Relaxed surfaces of YCuO2 (P63/mmc)

Miller indices refer to the conventional cell with roughly a = 3.5 Å, c = 11.4 Å. A slab's termination, or an adsorbate's site, needn't be the most stable one. Unless it was free, the lattice is the bulk crystal's, which may come from another functional.

A (11-28) slab (20 Cu, 40 O and 20 Y atoms), relaxed in r2SCAN+U:
80
Lattice="6.1043 0 0 0 18.1406 0 0 0 25.8989" pbc="T T F"
O 3.393 1.052 7.923
O 2.712 10.122 7.923
O 1.856 5.906 8.285
O 4.248 14.977 8.285
Y 2.532 8.029 8.386
Y 3.573 17.1 8.386
Cu 4.44 2.536 8.513
Cu 1.664 11.606 8.513
O 0.52 8.26 8.97
O 5.584 17.33 8.97
Cu 2.292 1.781 9.19
Y 6.003 6.195 9.155
Cu 3.813 10.851 9.19
Y 0.102 15.266 9.155
O 4.97 4.171 9.316
O 1.134 13.241 9.316
O 3.928 6.994 9.782
O 2.176 16.065 9.782
Y 2.905 4.917 9.997
Y 3.199 13.987 9.997
Cu 5.468 0.446 10.275
Cu 0.637 9.516 10.275
O 1.835 2.952 10.517
O 4.27 12.023 10.517
O 0.899 5.609 10.991
O 5.205 14.679 10.991
Cu 4.089 8.148 11.21
Cu 2.015 17.218 11.21
Y 5.996 3.605 11.362
Y 0.108 12.675 11.362
O 5.091 1.582 11.657
O 1.013 10.653 11.657
O 3.927 4.29 12.015
O 2.177 13.36 12.015
Y 3.008 2.23 12.351
Cu 0.864 6.743 12.435
Y 3.097 11.3 12.351
Cu 5.24 15.814 12.435
O 2.04 0.192 12.655
O 4.064 9.263 12.655
O 1.012 2.885 13.244
O 5.093 11.955 13.244
Y 0.045 0.847 13.548
Cu 3.916 5.404 13.464
Y 6.06 9.917 13.548
Cu 2.188 14.474 13.464
O 0.875 7.858 13.884
O 5.23 16.928 13.884
O 4.065 1.495 14.242
O 2.039 10.565 14.242
Y 2.944 8.543 14.537
Y 3.16 17.613 14.537
Cu 1.037 3.999 14.689
Cu 5.067 13.07 14.689
O 3.951 6.539 14.908
O 2.153 15.609 14.908
O 1.218 0.125 15.382
O 4.887 9.195 15.382
Cu 3.689 2.631 15.624
Cu 2.415 11.702 15.624
Y 5.957 7.23 15.902
Y 0.147 16.301 15.902
O 0.876 5.153 16.117
O 5.228 14.223 16.117
O 1.918 7.976 16.583
O 4.186 17.047 16.583
Cu 0.76 1.296 16.709
Y 2.951 5.952 16.744
Cu 5.344 10.366 16.709
Y 3.154 15.022 16.744
O 3.572 3.887 16.928
O 2.532 12.958 16.928
Cu 4.717 0.541 17.386
Cu 1.388 9.611 17.386
Y 5.584 4.118 17.512
Y 0.521 13.188 17.512
O 4.908 6.241 17.614
O 1.196 15.311 17.614
O 5.764 2.025 17.976
O 0.34 11.095 17.976
